Relaxed structures from a DFT study of interstitial H in amorphous In-Zn oxide (In:Zn = 5:1)

They can include metastable forms and reference structures, such as a clean host or a free molecule. Learned potentials proposed many of the starting structures, and made any amorphous part.

A periodic cell (HIn60O102Zn12, charge +1), relaxed in HSE06:
175
Lattice="13.3101 0 0 0 13.3101 0 0 0 13.3101" pbc="T T T"
O 1.932 4.764 0.064
O 4.382 7.262 0.065
In 2.56 8.717 0.228
O 12.068 12.704 0.156
In 12.728 10.549 0.406
O 2.745 12.694 0.367
O 6.62 0.327 0.522
O 0.435 1.972 0.637
In 5.627 2.218 0.562
In 9.845 2.451 0.575
Zn 11.136 6.692 0.746
In 7.908 5.068 0.803
In 5.75 8.707 0.844
O 7.939 8.757 0.779
O 3.527 2.232 0.918
O 9.654 12.001 1.002
In 0.01 3.936 1.083
In 3.61 5.596 1.195
O 7.698 3.057 1.33
O 1.183 10.021 1.388
In 1.999 0.972 1.495
O 3.961 9.591 1.632
In 9.435 10.071 1.631
O 9.473 6.012 1.819
O 11.289 3.454 1.882
In 3.049 11.389 1.937
In 8.03 13.04 1.878
O 6.647 6.099 2.063
O 2.534 7.301 2.095
In 11.346 12.83 2.12
O 9.882 1.066 2.211
O 11.899 10.841 2.377
O 12.029 6.681 2.526
O 7.713 11.126 2.597
O 5.44 1.931 2.75
In 8.025 7.558 2.723
O 1.389 12.451 2.732
O 0.913 4.668 2.794
O 4.167 4.868 3.028
O 6.06 8.642 2.959
In 0.782 6.742 3.074
O 9.688 8.709 3.099
In 10.729 4.97 3.229
In 7.481 2.716 3.363
In 0.391 10.48 3.402
O 4.497 11.887 3.443
O 1.937 1.916 3.475
In 3.895 8.452 3.542
In 3.816 2.954 3.566
O 12.279 0.511 3.705
O 7.579 0.681 3.75
In 10.92 2.078 3.901
In 5.936 5.647 3.958
In 6.38 10.548 4.027
In 5.438 0.291 4.115
O 9.304 3.457 4.142
O 2.3 9.788 4.142
O 13.192 8.54 4.161
In 11.207 7.983 4.25
In 0.874 0.119 4.494
In 0.826 3.561 4.556
O 12.1 3.745 4.616
O 6.419 3.821 4.708
O 7.558 6.877 4.693
O 1.808 6.614 4.929
O 10.593 6.069 4.978
O 4.668 6.951 4.987
O 9.722 11.73 5.049
O 4.786 9.656 5.199
O 13.198 11.611 5.259
O 4.677 1.79 5.397
O 2.728 3.718 5.448
O 6.431 12.295 5.41
In 3.407 11.188 5.508
O 2.631 13.082 5.48
O 10.247 1.082 5.639
In 8.373 13.282 5.656
Zn 6.18 8.078 5.806
In 1.392 8.421 5.753
O 7.285 9.751 5.899
In 11.406 12.543 5.916
O 0.729 1.846 6.011
O 10.163 8.482 6.001
Zn 9.096 3.13 6.135
In 3.374 5.635 6.096
Zn 11.681 5.047 6.316
In 8.886 6.625 6.301
In 2.856 1.642 6.367
In 9.259 10.288 6.488
In 5.985 2.975 6.624
O 7.723 1.784 6.689
O 1.98 10.161 6.758
H 0.476 2.036 6.961
O 8.1 4.684 7.149
Zn 13.283 10.488 7.111
O 10.71 3.476 7.215
O 5.028 4.722 7.172
O 13.099 8.335 7.156
In 6.311 11.093 7.232
O 13.293 5.195 7.307
O 7.108 7.338 7.442
O 11.346 10.759 7.447
O 4.394 11.802 7.464
O 8.263 12.02 7.486
O 2.738 6.848 7.624
Zn 11.666 1.921 7.664
O 11.886 0.089 7.756
O 10.419 6.408 7.788
In 11.091 8.447 7.993
O 2.964 1.198 8.315
In 0.717 6.824 8.377
In 6.472 5.573 8.493
O 9.18 9.387 8.483
O 5.7 1.748 8.607
O 0.135 2.411 8.584
Zn 7.658 1.404 8.664
In 9.648 4.646 8.695
In 2.526 10.518 8.71
Zn 12.908 4.215 8.98
O 0.421 10.949 9.045
In 4.508 13.275 8.992
In 7.353 8.472 9.208
O 4.239 9.512 9.247
O 6.729 10.457 9.253
In 11.967 12.011 9.306
In 3.652 7.558 9.416
O 1.697 8.46 9.399
In 8.603 11.425 9.564
O 8.645 2.884 9.664
In 1.662 1.753 9.773
O 8.505 0.23 9.925
O 8.27 5.658 9.895
O 5.728 7.152 9.85
O 11.172 3.927 9.964
O 11.957 8.448 9.952
O 3.078 12.046 10.019
O 0.293 5.658 10.091
Zn 4.938 2.702 10.216
O 5.747 4.447 10.155
O 10.533 11.009 10.531
In 10.071 1.791 10.699
In 0.429 9.252 10.742
O 5.592 12.661 10.678
O 11.459 0.234 10.768
O 3.127 2.705 10.847
In 4.828 10.671 10.9
O 3.169 6.261 10.957
O 8.481 8.591 11.036
In 7.533 3.927 11.155
O 1.085 0.498 11.269
In 10.535 8.885 11.342
Zn 8.535 6.723 11.537
In 5.08 5.924 11.698
In 7.18 0.2 11.774
O 6.337 2.231 11.785
In 11.128 4.774 11.81
O 0.158 10.952 11.842
O 8.254 11.595 11.794
In 2.024 12.004 11.845
In 1.235 6.032 11.853
O 3 10.143 12.014
O 10.398 6.8 12.205
In 12.765 1.023 12.348
O 11.404 2.598 12.336
In 10.218 12.309 12.253
O 7.085 5.782 12.374
O 0.917 7.995 12.435
O 5.857 9.719 12.376
Zn 7.728 9.847 12.36
O 9.213 0.949 12.488
Zn 3.096 3.305 12.644
O 9.198 4.078 12.575
O 12.571 5.402 13.126
O 4.782 4.347 13.19
O 10.892 9.618 13.256

A periodic cell (HIn60O102Zn12, charge -1), relaxed in r2SCAN:
175
Lattice="13.3101 0 0 0 13.3101 0 0 0 13.3101" pbc="T T T"
O 1.884 4.635 0.004
O 12.548 5.489 0.027
O 4.345 7.192 0.016
O 12.088 12.671 0.162
In 2.521 8.644 0.268
In 12.735 10.527 0.404
O 2.786 12.513 0.43
O 6.676 0.34 0.517
In 5.659 2.235 0.549
In 9.901 2.493 0.55
O 3.585 2.07 0.693
In 7.95 5.095 0.767
Zn 11.137 6.668 0.786
O 7.972 8.8 0.808
O 0.439 1.817 0.852
In 5.733 8.582 0.887
O 9.645 12.022 0.977
In 13.236 3.821 1.053
In 3.522 5.527 1.15
O 7.673 3.091 1.347
O 1.104 9.926 1.423
In 2.131 0.884 1.516
O 3.953 9.454 1.663
In 9.499 10.103 1.711
O 9.479 6.052 1.857
O 6.651 6.192 1.95
In 8.035 13.042 1.917
O 11.232 3.44 2.026
O 2.434 7.223 2.01
In 2.936 11.225 2.074
In 11.355 12.835 2.122
O 9.843 1.075 2.189
O 11.824 10.806 2.404
O 11.975 6.737 2.642
O 5.402 1.904 2.743
In 8.064 7.609 2.738
O 7.764 11.139 2.688
O 1.251 12.467 2.699
O 0.888 4.662 2.762
O 4.173 4.901 2.991
O 6.103 8.608 3.003
In 0.741 6.748 3.133
O 9.703 8.765 3.235
In 10.713 5.03 3.313
O 2.12 1.888 3.442
In 7.472 2.722 3.387
O 4.526 11.868 3.39
In 0.297 10.411 3.501
In 3.935 3.019 3.736
In 3.674 8.31 3.692
O 12.152 0.467 3.797
O 7.524 0.685 3.779
In 6.001 5.649 3.843
In 10.874 2.124 3.868
O 2.345 10.048 3.872
In 6.261 10.522 3.966
In 5.352 0.284 4.13
O 9.254 3.524 4.201
O 13.239 8.495 4.346
In 0.838 3.397 4.403
In 11.242 8.019 4.379
In 0.826 0.117 4.483
O 12.114 3.782 4.615
O 6.208 3.762 4.655
O 7.656 6.779 4.668
O 2.132 6.888 4.769
O 4.821 6.896 4.984
O 10.692 6.083 5.137
O 9.728 11.799 5.077
O 4.701 9.605 5.213
O 13.124 11.602 5.303
O 6.346 12.282 5.434
O 4.564 1.725 5.496
O 2.692 3.761 5.46
In 3.294 11.111 5.456
O 2.585 13.021 5.492
O 10.134 1.164 5.63
In 8.296 13.29 5.658
Zn 6.243 8.008 5.785
O 0.589 1.805 5.859
O 7.214 9.725 5.862
In 11.393 12.699 5.97
In 3.535 5.602 6.107
O 10.058 8.48 6.105
Zn 9.27 3.032 6.228
Zn 11.889 4.95 6.298
In 8.961 6.587 6.327
In 2.644 1.607 6.418
In 1.342 7.896 6.41
In 9.154 10.341 6.423
In 5.921 2.887 6.641
O 7.703 1.806 6.681
O 1.913 9.992 6.704
Zn 13.239 10.436 7.002
O 8.355 4.716 7.142
O 0.229 5.615 7.123
O 10.956 3.475 7.215
O 5.192 4.721 7.171
O 12.855 8.424 7.238
In 6.201 11.042 7.205
O 3.042 7.108 7.377
Zn 12.354 2.101 7.515
O 7.203 7.323 7.456
O 11.281 10.874 7.507
O 4.278 11.758 7.521
O 8.135 12.021 7.49
O 12.023 0.222 7.791
Zn 1.336 4.344 8.041
O 10.786 6.473 8.141
In 10.94 8.723 8.087
H 2.868 4.395 8.238
O 2.852 1 8.327
In 6.59 5.546 8.512
O 9.018 9.502 8.489
In 2.575 10.743 8.538
Zn 7.618 1.346 8.626
O 5.668 1.706 8.59
O 0.409 2.812 8.67
In 9.836 4.581 8.723
In 12.878 6.715 8.87
O 0.481 10.89 9
In 4.503 13.286 9.076
In 7.255 8.446 9.27
O 6.552 10.414 9.262
In 12.034 12.049 9.311
In 3.435 7.406 9.379
O 1.329 7.806 9.443
O 3.908 9.41 9.351
O 8.501 2.864 9.52
In 8.534 11.381 9.573
In 1.701 1.784 9.832
O 5.64 7.125 9.814
O 8.519 0.195 9.882
O 8.371 5.663 9.856
O 11.977 8.489 9.978
O 10.974 3.568 10.131
O 3.107 12.038 10.111
Zn 5.059 2.686 10.239
O 5.82 4.437 10.16
In 10.041 1.734 10.496
O 13.065 5.441 10.504
O 10.55 11.003 10.513
In 0.654 9.262 10.708
O 5.635 12.61 10.701
O 11.519 0.255 10.798
O 3.273 2.595 10.834
In 4.759 10.581 10.9
O 3.115 6.08 10.953
O 8.478 8.607 11.044
In 7.642 3.925 11.142
O 1.115 0.514 11.328
In 10.563 8.881 11.413
Zn 8.619 6.707 11.509
In 11.385 4.779 11.732
In 5.088 5.905 11.672
In 7.215 0.196 11.781
O 6.419 2.224 11.765
O 0.109 10.946 11.787
O 8.255 11.575 11.785
In 1.177 6.022 11.869
O 2.836 10.01 11.941
In 1.999 11.979 11.904
O 10.446 6.813 12.195
In 10.254 12.306 12.235
O 7.12 5.813 12.326
O 9.323 1.014 12.401
In 12.796 1.051 12.424
O 5.826 9.646 12.389
Zn 7.708 9.843 12.418
O 0.863 7.983 12.454
Zn 3.118 3.276 12.58
O 9.26 4.113 12.595
O 11.718 2.79 12.684
O 4.797 4.32 13.179
O 10.879 9.633 13.306

A periodic cell (HIn60O102Zn12, charge -1), relaxed in HSE06:
175
Lattice="13.3101 0 0 0 13.3101 0 0 0 13.3101" pbc="T T T"
O 1.906 4.674 0.037
O 12.541 5.447 0.03
O 4.352 7.221 0.041
O 12.081 12.681 0.136
In 2.523 8.677 0.286
In 12.726 10.542 0.388
O 2.765 12.538 0.446
O 6.689 0.336 0.51
In 9.897 2.486 0.545
In 5.667 2.216 0.553
O 3.607 2.064 0.688
O 0.476 1.88 0.776
In 7.936 5.08 0.771
Zn 11.119 6.619 0.794
O 7.98 8.814 0.802
In 5.721 8.637 0.903
O 9.641 12.017 0.962
In 13.265 3.849 1.103
In 3.542 5.565 1.163
O 7.648 3.09 1.358
O 1.095 9.951 1.403
In 2.122 0.911 1.503
O 3.936 9.461 1.711
In 9.486 10.107 1.699
O 9.468 6.015 1.863
In 8.039 13.04 1.908
O 11.249 3.424 2.019
O 6.664 6.175 1.967
O 2.421 7.238 2.052
In 2.934 11.25 2.081
In 11.349 12.849 2.088
O 9.838 1.074 2.171
O 11.827 10.841 2.373
O 11.968 6.677 2.651
In 8.059 7.604 2.719
O 7.772 11.156 2.7
O 1.266 12.497 2.7
O 5.401 1.898 2.752
O 0.882 4.686 2.807
O 4.183 4.884 2.975
O 6.152 8.634 2.983
In 0.726 6.77 3.182
O 9.71 8.743 3.189
In 10.719 5.004 3.317
O 2.12 1.913 3.417
In 7.476 2.715 3.387
O 4.543 11.88 3.376
In 0.276 10.428 3.475
O 12.179 0.493 3.729
In 3.933 3.014 3.719
In 3.598 8.322 3.719
O 7.531 0.685 3.772
In 5.99 5.646 3.838
In 10.886 2.109 3.86
O 2.311 10.088 3.875
In 6.251 10.529 3.953
In 5.365 0.283 4.122
O 9.269 3.494 4.189
O 13.171 8.524 4.239
In 0.851 3.393 4.417
In 11.215 7.997 4.361
In 0.818 0.114 4.481
O 6.233 3.765 4.648
O 12.125 3.764 4.622
O 7.631 6.791 4.657
O 2.085 6.947 4.843
O 4.791 6.887 4.958
O 10.672 6.07 5.135
O 9.716 11.777 5.113
O 4.673 9.603 5.166
O 13.108 11.62 5.291
O 2.715 3.772 5.437
O 6.35 12.289 5.43
O 4.57 1.723 5.487
In 3.278 11.1 5.463
O 2.578 13.004 5.488
O 10.146 1.13 5.606
In 8.299 13.284 5.649
O 0.633 1.798 5.848
Zn 6.223 8.008 5.761
O 7.178 9.735 5.871
In 11.376 12.666 5.991
In 3.555 5.585 6.12
O 10.031 8.462 6.091
Zn 9.284 3.021 6.22
Zn 11.881 4.945 6.302
In 8.927 6.579 6.297
In 2.665 1.579 6.407
In 9.125 10.318 6.429
In 5.933 2.876 6.625
In 1.395 7.87 6.579
O 7.711 1.802 6.679
O 1.936 9.988 6.742
Zn 13.244 10.427 6.979
O 8.374 4.725 7.137
O 10.954 3.466 7.227
O 5.227 4.706 7.165
O 0.215 5.606 7.173
O 12.842 8.43 7.176
In 6.212 11.069 7.209
O 3.128 7.082 7.417
O 7.194 7.318 7.454
O 11.287 10.863 7.506
O 4.289 11.751 7.535
O 8.136 12.019 7.489
Zn 12.34 2.088 7.567
O 12.016 0.203 7.786
Zn 1.317 4.306 8.065
In 10.947 8.709 8.056
H 2.874 4.374 8.158
O 10.803 6.473 8.173
O 2.88 1.012 8.321
In 6.578 5.558 8.525
O 9.035 9.499 8.481
Zn 7.624 1.357 8.637
O 5.668 1.698 8.596
In 2.573 10.77 8.563
O 0.415 2.771 8.713
In 9.822 4.586 8.719
In 12.847 6.682 8.902
O 0.471 10.889 9.002
In 4.514 13.279 9.077
O 6.566 10.406 9.245
In 7.266 8.451 9.253
In 12.017 12.041 9.3
In 3.449 7.431 9.412
O 1.314 7.828 9.35
O 3.863 9.435 9.423
O 8.51 2.858 9.549
In 8.536 11.385 9.568
In 1.728 1.742 9.841
O 8.355 5.649 9.846
O 5.651 7.141 9.821
O 8.514 0.19 9.889
O 11.961 8.48 9.97
O 10.958 3.596 10.125
O 3.091 12.07 10.114
Zn 5.045 2.702 10.238
O 5.819 4.45 10.171
In 10.046 1.756 10.538
O 13.095 5.445 10.538
O 10.551 11.003 10.509
In 0.604 9.245 10.655
O 5.626 12.601 10.705
O 11.501 0.253 10.78
O 3.253 2.623 10.838
In 4.755 10.6 10.944
O 3.13 6.11 10.962
O 8.49 8.587 11.024
In 7.629 3.919 11.147
O 1.102 0.495 11.325
In 10.557 8.87 11.411
Zn 8.628 6.685 11.498
In 11.4 4.758 11.735
In 5.098 5.918 11.69
In 7.212 0.191 11.773
O 6.411 2.22 11.772
O 0.152 10.906 11.79
O 8.256 11.57 11.768
In 1.208 6.016 11.889
In 2.006 11.978 11.922
O 2.925 10.081 12.039
O 10.458 6.795 12.187
In 10.239 12.314 12.217
O 7.127 5.803 12.33
O 9.303 1.003 12.402
In 12.791 1.054 12.403
O 0.939 7.99 12.393
O 5.839 9.664 12.408
Zn 7.719 9.826 12.398
O 11.647 2.734 12.626
Zn 3.132 3.295 12.6
O 9.237 4.095 12.604
O 4.791 4.351 13.182
O 10.886 9.64 13.284

A periodic cell (HIn60O102Zn12, charge -1), relaxed in r2SCAN:
175
Lattice="13.3101 0 0 0 13.3101 0 0 0 13.3101" pbc="T T T"
O 10.911 9.525 0.016
O 12.471 5.447 0.071
O 12.091 12.687 0.162
In 2.5 8.644 0.314
In 12.721 10.506 0.436
O 6.668 0.364 0.487
In 5.629 2.246 0.532
In 9.896 2.483 0.524
O 2.892 12.543 0.506
O 3.546 2.115 0.623
O 0.411 1.907 0.782
In 7.969 5.106 0.772
Zn 11.158 6.771 0.77
O 7.945 8.798 0.784
In 5.735 8.614 0.856
O 9.65 12.019 0.946
In 0.045 3.913 1.091
In 3.574 5.531 1.109
O 7.674 3.099 1.32
In 2.101 0.934 1.472
O 1.119 9.959 1.464
O 3.966 9.492 1.651
In 9.484 10.103 1.666
O 9.508 6.079 1.83
In 8.023 13.052 1.885
O 11.269 3.429 1.96
O 6.669 6.2 1.954
O 2.493 7.229 1.989
In 2.966 11.259 2.129
In 11.346 12.841 2.104
O 9.838 1.074 2.162
O 11.829 10.821 2.415
O 12.017 6.8 2.615
O 7.751 11.14 2.627
O 5.357 1.932 2.731
In 8.067 7.615 2.727
O 1.264 12.504 2.701
O 0.902 4.729 2.813
O 4.238 4.892 2.931
O 6.078 8.627 2.998
In 0.783 6.819 3.096
O 9.709 8.77 3.182
In 10.751 5.037 3.255
O 2.04 1.944 3.394
In 7.455 2.734 3.364
O 4.546 11.885 3.435
In 0.328 10.483 3.502
In 3.78 8.362 3.654
O 12.158 0.47 3.793
O 7.505 0.696 3.751
In 10.868 2.14 3.813
In 3.892 3.045 3.757
In 6.012 5.651 3.851
O 2.381 10.061 3.932
In 6.304 10.552 3.969
O 9.256 3.543 4.145
In 5.338 0.332 4.163
In 11.261 8.036 4.321
O 13.268 8.556 4.356
In 0.886 0.202 4.475
In 0.837 3.445 4.476
O 12.104 3.774 4.601
O 6.238 3.776 4.669
O 7.683 6.788 4.655
O 2.194 7.003 4.705
O 4.85 6.929 4.995
O 9.706 11.794 5.028
O 10.725 6.082 5.077
O 2.691 3.918 5.33
O 4.744 9.645 5.26
O 13.176 11.647 5.284
O 6.364 12.287 5.42
O 10.095 1.168 5.544
O 4.543 1.771 5.505
In 3.379 11.207 5.464
O 2.668 13.127 5.454
In 8.281 13.295 5.651
Zn 6.309 8.02 5.754
O 7.291 9.725 5.809
In 11.395 12.712 5.797
O 0.593 1.812 5.913
O 10.124 8.513 6.035
In 3.483 5.681 6.063
Zn 9.237 3.004 6.184
In 1.474 8.226 6.19
Zn 11.8 4.908 6.313
In 9.005 6.589 6.316
In 9.222 10.352 6.43
In 5.893 2.932 6.644
In 2.663 1.579 6.655
O 7.676 1.803 6.698
O 1.937 10.208 6.744
Zn 13.264 10.527 7.037
O 8.253 4.678 7.096
O 10.898 3.376 7.224
O 5.087 4.758 7.182
In 6.248 10.983 7.176
O 13.016 8.348 7.261
Zn 12.372 1.958 7.362
O 2.771 7.036 7.417
O 7.221 7.325 7.417
O 11.341 10.763 7.481
O 4.397 11.799 7.513
O 8.156 11.999 7.479
O 13.232 5.165 7.575
O 11.932 0.107 7.665
H 2.903 2.834 7.881
O 10.548 6.499 7.954
In 10.988 8.648 8.031
O 2.597 0.236 8.365
In 6.546 5.573 8.459
O 9.079 9.504 8.477
Zn 7.685 1.381 8.648
O 5.675 1.74 8.59
In 2.554 11.134 8.569
In 9.73 4.613 8.655
In 13.145 6.827 8.797
O 0.081 2.232 9.034
O 0.496 10.935 9.07
In 4.618 13.288 9.089
Zn 12.914 4.015 9.153
In 7.381 8.397 9.238
O 6.571 10.321 9.227
In 3.491 7.5 9.32
O 3.769 9.533 9.252
In 11.98 12.037 9.254
O 8.605 2.883 9.595
In 8.504 11.409 9.571
In 1.793 1.506 9.794
O 8.328 5.716 9.837
O 5.648 7.19 9.77
O 1.421 7.705 9.783
O 8.64 0.227 9.852
O 12.038 8.439 9.917
O 11.071 3.776 10.012
O 5.845 4.461 10.123
Zn 5.058 2.729 10.226
O 3.334 12.035 10.351
O 13.105 5.436 10.511
O 10.573 10.977 10.514
O 5.898 12.575 10.537
In 10.197 1.826 10.562
O 3.252 2.579 10.729
O 11.549 0.22 10.769
O 3.222 6.032 10.825
In 0.764 9.326 10.802
In 4.835 10.529 10.791
O 8.528 8.618 11.041
In 7.634 3.95 11.142
In 10.628 8.894 11.359
O 1.254 0.474 11.496
Zn 8.632 6.728 11.514
In 5.13 5.941 11.635
O 6.412 2.25 11.743
In 1.321 6.129 11.737
In 7.283 0.248 11.758
In 11.332 4.834 11.783
O 8.286 11.58 11.772
O 2.776 9.911 11.929
O 0.133 10.97 11.862
In 2.078 11.931 12.032
O 10.465 6.834 12.167
In 10.272 12.328 12.201
O 7.14 5.829 12.328
O 9.295 1.004 12.39
In 12.831 1.032 12.376
O 11.529 2.646 12.389
O 5.833 9.67 12.351
Zn 7.723 9.851 12.384
Zn 3.105 3.302 12.48
O 9.272 4.135 12.575
O 0.805 7.959 12.559
O 4.801 4.323 13.104
O 1.904 4.706 13.247
O 4.37 7.209 13.29

A periodic cell (HIn60O102Zn12, charge -1), relaxed in HSE06:
175
Lattice="13.3101 0 0 0 13.3101 0 0 0 13.3101" pbc="T T T"
O 4.394 7.219 0.002
O 12.456 5.397 0.075
O 12.069 12.699 0.162
In 2.485 8.655 0.341
In 12.704 10.535 0.437
O 6.683 0.363 0.485
In 5.642 2.232 0.534
In 9.904 2.472 0.525
O 2.859 12.54 0.507
O 3.573 2.079 0.603
O 0.447 1.931 0.737
In 7.972 5.089 0.777
Zn 11.143 6.696 0.789
O 7.923 8.81 0.776
In 5.718 8.662 0.859
O 9.637 12.022 0.958
In 0.058 3.912 1.113
In 3.594 5.551 1.11
O 7.666 3.097 1.331
In 2.107 0.945 1.467
O 1.093 9.967 1.457
In 9.441 10.107 1.643
O 3.945 9.506 1.666
O 9.507 6.041 1.843
In 8.02 13.055 1.887
O 11.276 3.409 1.971
O 6.7 6.17 1.981
O 2.491 7.235 2.009
In 2.954 11.276 2.137
In 11.327 12.839 2.105
O 9.838 1.074 2.159
O 11.838 10.841 2.409
O 12.022 6.763 2.625
O 7.736 11.152 2.637
O 5.359 1.935 2.734
In 8.055 7.61 2.72
O 1.275 12.531 2.7
O 0.886 4.737 2.828
O 4.258 4.878 2.909
O 6.085 8.639 2.98
In 0.783 6.82 3.118
O 9.717 8.747 3.118
In 10.758 5.012 3.268
O 2.05 1.959 3.379
In 7.46 2.733 3.366
O 4.542 11.904 3.431
In 0.313 10.471 3.501
O 7.51 0.702 3.748
In 3.893 3.047 3.748
In 3.757 8.375 3.659
O 12.15 0.463 3.783
In 10.873 2.128 3.821
In 6.013 5.643 3.856
O 2.361 10.087 3.919
In 6.286 10.559 3.967
In 5.351 0.336 4.148
O 9.265 3.521 4.144
In 11.241 8.02 4.296
O 13.235 8.55 4.331
In 0.876 0.193 4.471
In 0.851 3.44 4.475
O 12.117 3.76 4.608
O 6.255 3.776 4.668
O 7.679 6.802 4.657
O 2.188 7.041 4.724
O 4.847 6.926 4.976
O 10.713 6.077 5.069
O 9.698 11.791 5.054
O 4.718 9.65 5.212
O 2.699 3.964 5.293
O 13.166 11.645 5.273
O 6.366 12.3 5.414
O 10.097 1.153 5.543
O 4.536 1.762 5.481
In 3.361 11.199 5.457
O 2.637 13.102 5.474
In 8.283 13.3 5.648
Zn 6.317 8.015 5.744
O 7.256 9.744 5.826
In 11.389 12.694 5.804
O 0.614 1.804 5.892
O 10.113 8.52 6.008
In 3.509 5.683 6.068
Zn 9.237 3.001 6.188
In 1.486 8.204 6.244
Zn 11.795 4.911 6.319
In 9 6.585 6.316
In 9.202 10.342 6.426
In 5.872 2.913 6.634
In 2.662 1.543 6.654
O 7.664 1.804 6.697
O 1.95 10.19 6.752
Zn 13.268 10.524 7.04
O 8.268 4.684 7.109
O 10.902 3.375 7.23
O 5.117 4.751 7.178
In 6.259 11.027 7.184
O 13.02 8.346 7.266
Zn 12.385 1.943 7.366
O 2.818 7.032 7.426
O 7.22 7.32 7.423
O 11.342 10.755 7.481
O 4.397 11.793 7.528
O 8.16 12.007 7.474
O 13.205 5.218 7.599
O 11.943 0.09 7.657
H 2.966 2.838 7.806
O 10.506 6.514 7.944
In 10.98 8.646 8.006
O 2.613 0.255 8.389
In 6.563 5.569 8.467
O 9.075 9.508 8.458
O 5.663 1.726 8.597
In 2.56 11.112 8.576
Zn 7.678 1.393 8.654
In 9.74 4.61 8.656
In 13.135 6.855 8.837
O 0.138 2.271 8.992
O 0.505 10.949 9.066
In 4.609 13.282 9.1
Zn 12.921 4.037 9.155
In 7.37 8.42 9.216
O 6.586 10.345 9.226
In 11.985 12.029 9.249
In 3.509 7.509 9.33
O 3.78 9.534 9.284
O 8.629 2.869 9.614
In 8.524 11.414 9.562
In 1.795 1.507 9.809
O 8.338 5.675 9.847
O 5.667 7.19 9.767
O 1.432 7.741 9.759
O 8.603 0.216 9.863
O 12.009 8.432 9.903
O 11.078 3.788 10.018
O 5.857 4.467 10.131
Zn 5.055 2.739 10.23
O 3.312 12.02 10.35
O 13.128 5.447 10.531
O 10.565 10.989 10.491
In 10.193 1.822 10.589
O 5.848 12.586 10.578
O 3.239 2.596 10.726
O 11.537 0.217 10.758
O 3.244 6.069 10.839
In 0.811 9.318 10.844
In 4.835 10.556 10.8
O 8.53 8.601 11.014
In 7.64 3.938 11.144
In 10.623 8.895 11.347
O 1.224 0.459 11.479
Zn 8.641 6.714 11.501
In 5.148 5.941 11.647
In 1.354 6.108 11.742
In 7.282 0.237 11.755
O 6.421 2.249 11.75
In 11.333 4.826 11.782
O 8.288 11.572 11.762
O 0.141 10.953 11.871
O 2.757 9.915 11.955
In 2.07 11.935 12.032
O 10.473 6.835 12.177
In 10.261 12.312 12.201
O 7.154 5.811 12.335
Zn 7.71 9.834 12.348
O 9.295 0.988 12.396
In 12.819 1.023 12.376
O 11.512 2.62 12.377
O 5.816 9.701 12.358
Zn 3.118 3.301 12.498
O 9.274 4.116 12.584
O 0.846 7.926 12.555
O 4.797 4.335 13.104
O 1.922 4.722 13.266
O 10.876 9.631 13.267
